Relaxed surfaces of Ti3Rh5 (Pbam)

Miller indices refer to the conventional cell with roughly a = 5.3 Å, b = 10.4 Å, c = 4.0 Å. A slab's termination, or an adsorbate's site, needn't be the most stable one. Unless it was free, the lattice is the bulk crystal's, which may come from another functional.

A (201) slab (50 Rh and 30 Ti atoms), relaxed in r2SCAN:
80
Lattice="9.805 0 0 0 10.4191 0 0 0 24.6445" pbc="T T F"
Ti 3.408 1.5 7.531
Rh 5.69 2.451 7.462
Rh 0.788 2.759 7.462
Ti 8.31 3.71 7.531
Rh 8.469 1.013 7.652
Rh 3.567 4.196 7.652
Ti 6.2 0.014 7.76
Ti 1.298 5.196 7.76
Rh 1.282 0.022 7.966
Rh 6.184 5.187 7.966
Rh 8.794 6.269 8.177
Rh 3.892 9.36 8.177
Ti 4.046 6.731 8.271
Rh 1.57 7.637 8.302
Rh 6.473 7.991 8.302
Ti 8.948 8.898 8.271
Rh 2.446 2.511 9.578
Rh 7.348 2.698 9.578
Ti 0.014 1.489 9.667
Ti 4.917 3.72 9.667
Rh 4.992 1.098 9.76
Rh 0.09 4.111 9.76
Ti 7.598 5.227 10.076
Rh 2.681 5.255 10.064
Ti 2.695 10.401 10.076
Rh 7.583 10.374 10.064
Rh 5.31 6.359 10.424
Ti 0.509 6.703 10.417
Ti 5.411 8.926 10.417
Rh 0.407 9.269 10.424
Rh 7.879 7.663 10.575
Rh 2.977 7.966 10.575
Rh 8.787 2.468 11.847
Rh 3.884 2.741 11.847
Ti 6.359 1.485 11.909
Ti 1.457 3.724 11.909
Rh 1.552 1.126 12.02
Rh 6.454 4.084 12.02
Rh 4.171 0 12.322
Ti 9.073 0 12.322
Ti 4.171 5.21 12.322
Rh 9.073 5.21 12.322
Rh 1.887 6.335 12.625
Rh 6.789 9.293 12.625
Ti 6.884 6.695 12.736
Ti 1.982 8.934 12.736
Rh 4.457 7.678 12.797
Rh 9.359 7.951 12.797
Rh 5.364 2.453 14.069
Rh 0.462 2.756 14.069
Rh 7.934 1.15 14.22
Ti 2.93 1.493 14.227
Ti 7.832 3.716 14.227
Rh 3.031 4.06 14.22
Rh 0.758 0.045 14.58
Ti 5.646 0.018 14.569
Ti 0.743 5.192 14.569
Rh 5.66 5.164 14.58
Rh 8.251 6.308 14.885
Rh 3.349 9.321 14.885
Ti 3.424 6.699 14.977
Ti 8.327 8.93 14.977
Rh 0.993 7.721 15.066
Rh 5.895 7.908 15.066
Rh 1.868 2.428 16.342
Rh 6.771 2.782 16.342
Ti 9.198 1.521 16.373
Ti 4.295 3.688 16.373
Rh 4.449 1.059 16.468
Rh 9.352 4.15 16.468
Rh 2.157 5.232 16.679
Rh 7.059 10.397 16.679
Ti 7.043 5.223 16.885
Ti 2.141 10.405 16.885
Rh 4.775 6.223 16.992
Rh 9.677 9.406 16.992
Ti 0.031 6.709 17.114
Ti 4.933 8.92 17.114
Rh 7.553 7.661 17.182
Rh 2.651 7.968 17.182

A (041) slab (50 Rh and 30 Ti atoms), relaxed in r2SCAN:
80
Lattice="5.3718 0 0 0 19.434 0 0 0 23.8254" pbc="T T F"
Ti 2.8 7.349 7.443
Ti 5.258 17.066 7.443
Rh 4.406 0.015 7.481
Ti 4.592 4.736 7.493
Rh 3.652 9.732 7.481
Ti 3.466 14.453 7.493
Rh 0.412 2.435 7.551
Rh 3.127 2.501 7.627
Rh 2.274 12.152 7.551
Rh 4.931 12.218 7.627
Ti 1.816 0.204 7.698
Rh 1.804 4.981 7.708
Rh 0.118 7.318 7.655
Ti 0.87 9.921 7.698
Rh 0.882 14.698 7.708
Rh 2.568 17.035 7.655
Ti 4.51 1.395 9.504
Rh 3.666 6.197 9.522
Rh 2.113 8.599 9.517
Ti 3.548 11.112 9.504
Rh 4.391 15.914 9.522
Rh 0.573 18.316 9.517
Ti 2.709 3.834 9.697
Ti 5.348 13.551 9.697
Rh 0.043 3.91 9.788
Ti 0.871 6.397 9.831
Rh 4.789 8.815 9.849
Rh 2.643 13.627 9.788
Ti 1.815 16.114 9.831
Rh 3.269 18.532 9.849
Rh 1.671 1.513 9.908
Rh 1.015 11.23 9.908
Ti 3.54 7.587 11.72
Ti 4.518 17.304 11.72
Rh 3.69 2.731 11.778
Rh 2.087 5.138 11.772
Rh 4.368 12.448 11.778
Rh 0.598 14.855 11.772
Rh 0 0.393 11.913
Ti 2.686 0.393 11.913
Ti 0 10.11 11.913
Rh 2.686 10.11 11.913
Rh 1.004 7.772 12.047
Rh 1.682 17.489 12.047
Ti 0.854 2.916 12.106
Rh 4.773 5.364 12.053
Ti 1.832 12.633 12.106
Rh 3.284 15.081 12.053
Rh 4.357 8.99 13.918
Rh 3.701 18.707 13.918
Rh 2.103 1.687 13.977
Ti 3.557 4.106 13.994
Rh 2.729 6.593 14.037
Rh 0.583 11.404 13.977
Ti 4.501 13.823 13.994
Rh 5.329 16.31 14.037
Ti 0.023 6.669 14.128
Ti 2.663 16.386 14.128
Rh 4.799 1.904 14.308
Rh 0.98 4.306 14.303
Ti 1.824 9.107 14.322
Rh 3.259 11.621 14.308
Rh 1.705 14.023 14.303
Ti 0.862 18.824 14.322
Ti 3.556 0.581 16.128
Rh 4.49 5.522 16.117
Ti 4.502 10.298 16.128
Rh 3.568 15.239 16.117
Rh 2.803 3.185 16.171
Rh 0.441 8.001 16.198
Rh 5.254 12.902 16.171
Rh 2.245 17.718 16.198
Rh 0.966 0.771 16.345
Ti 1.906 5.767 16.332
Rh 3.098 8.067 16.274
Rh 1.72 10.488 16.345
Ti 0.78 15.484 16.332
Rh 4.959 17.784 16.274
Ti 0.114 3.154 16.383
Ti 2.572 12.871 16.383

A (010) slab (20 Rh and 12 Ti atoms), relaxed in r2SCAN:
32
Lattice="5.3718 0 0 0 8.2025 0 0 0 25.1191" pbc="T T F"
Rh 1.832 6.152 7.512
Ti 4.581 6.152 7.732
Rh 4.368 0.142 8.609
Rh 4.368 3.96 8.609
Ti 1.75 0.06 8.873
Ti 1.75 4.041 8.873
Rh 0.446 2.051 9.844
Rh 0.451 6.152 9.839
Rh 3.145 6.152 9.95
Rh 3.101 2.051 10.053
Ti 4.491 4.115 11.062
Ti 4.491 8.188 11.062
Rh 1.696 4.141 11.427
Rh 1.696 8.163 11.427
Ti 2.644 2.051 12.525
Rh 0.011 2.051 12.559
Ti 2.728 6.152 12.594
Rh 5.361 6.152 12.56
Rh 3.676 0.039 13.692
Rh 3.676 4.062 13.692
Ti 0.881 0.014 14.058
Ti 0.881 4.087 14.058
Rh 2.271 6.152 15.066
Rh 2.227 2.051 15.169
Rh 4.921 2.051 15.28
Rh 4.926 6.152 15.275
Ti 3.622 4.161 16.246
Ti 3.622 8.143 16.246
Rh 1.004 4.243 16.51
Rh 1.004 8.061 16.51
Ti 0.791 2.051 17.387
Rh 3.54 2.051 17.607

A (001) slab (30 Rh and 18 Ti atoms), relaxed in r2SCAN with the first 16 atoms held:
48
Lattice="5.3718 0 0 0 10.4191 0 0 0 24.9531" pbc="T T F"
Rh 3.686 1.115 11.451
Ti 0.857 1.498 11.451
Ti 3.543 3.712 11.451
Rh 1 4.095 11.451
Rh 4.372 6.324 11.451
Ti 1.829 6.708 11.451
Ti 4.515 8.921 11.451
Rh 1.686 9.304 11.451
Rh 0 0 13.502
Ti 2.686 0 13.502
Rh 2.114 2.45 13.502
Rh 4.8 2.76 13.502
Ti 0 5.21 13.502
Rh 2.686 5.21 13.502
Rh 0.572 7.659 13.502
Rh 3.258 7.969 13.502
Rh 3.645 1.095 7.388
Ti 0.77 1.479 7.382
Ti 3.456 3.731 7.382
Rh 0.959 4.115 7.388
Rh 4.413 6.304 7.388
Ti 1.916 6.688 7.382
Ti 4.602 8.94 7.382
Rh 1.727 9.324 7.388
Rh 0 0 9.399
Ti 2.686 0 9.378
Rh 2.039 2.458 9.367
Rh 4.725 2.751 9.367
Ti 0 5.21 9.378
Rh 2.686 5.21 9.399
Rh 0.647 7.668 9.367
Rh 3.333 7.961 9.367
Rh 3.609 1.102 15.548
Rh 0.923 4.107 15.548
Rh 4.449 6.312 15.548
Rh 1.763 9.317 15.548
Ti 0.797 1.485 15.571
Ti 3.483 3.724 15.571
Ti 1.889 6.695 15.571
Ti 4.575 8.934 15.571
Rh 0 0 17.478
Rh 1.988 2.362 17.491
Rh 4.674 2.848 17.491
Rh 2.686 5.21 17.478
Rh 0.698 7.571 17.491
Rh 3.384 8.057 17.491
Ti 2.686 0 17.659
Ti 0 5.21 17.659

A (031) slab (40 Rh and 24 Ti atoms), relaxed in r2SCAN with the first 25 atoms held:
64
Lattice="5.3718 0 0 0 16.1226 0 0 0 25.1195" pbc="T T F"
Rh 2.114 9.881 10.545
Rh 4.8 10.082 10.781
Rh 3.686 7.453 10.851
Ti 0.857 7.701 11.144
Rh 0 5.168 11.326
Ti 2.686 5.168 11.326
Ti 4.515 2.635 11.508
Rh 1.686 2.883 11.8
Rh 0.572 0.255 11.87
Rh 3.258 0.455 12.107
Rh 4.372 13.95 12.176
Ti 1.829 14.198 12.469
Ti 0 11.665 12.651
Rh 2.686 11.665 12.651
Ti 3.543 9.132 12.833
Rh 1 9.38 13.125
Rh 2.114 6.751 13.195
Rh 4.8 6.952 13.432
Rh 3.686 4.324 13.501
Ti 0.857 4.571 13.794
Rh 0 2.038 13.976
Ti 2.686 2.038 13.976
Ti 4.515 15.628 14.158
Rh 0.572 13.248 14.52
Rh 1.686 15.876 14.451
Ti 5.21 1.972 7.472
Rh 2.649 1.721 7.583
Ti 3.464 15.432 7.706
Rh 0.803 15.716 7.844
Rh 2.275 13.087 8.048
Rh 4.938 13.168 8.112
Rh 3.659 10.68 8.316
Ti 0.893 10.915 8.517
Ti 2.818 8.339 8.663
Rh 0.161 8.318 8.841
Ti 4.654 5.785 8.963
Rh 0.685 3.417 9.126
Rh 1.871 5.991 9.158
Rh 3.388 3.626 9.46
Rh 4.423 0.98 9.578
Ti 1.825 1.209 9.811
Ti 0.002 14.751 9.96
Rh 2.651 14.852 10.049
Ti 3.553 12.318 10.122
Rh 1.019 12.502 10.516
Rh 4.363 10.829 14.783
Rh 3.253 13.5 14.799
Rh 2.73 8.481 15.21
Ti 1.816 11.005 15.174
Ti 0.021 8.52 15.286
Ti 3.607 5.945 15.616
Rh 2.227 3.691 15.807
Rh 1.041 6.238 15.868
Rh 4.973 3.846 15.954
Rh 3.559 1.211 16.11
Ti 0.789 1.463 16.29
Rh 5.253 15.037 16.464
Ti 2.572 15.011 16.675
Ti 4.489 12.438 16.779
Rh 1.714 12.657 16.985
Rh 0.436 10.149 17.172
Rh 3.103 10.264 17.222
Rh 4.357 7.679 17.311
Ti 1.863 7.982 17.487
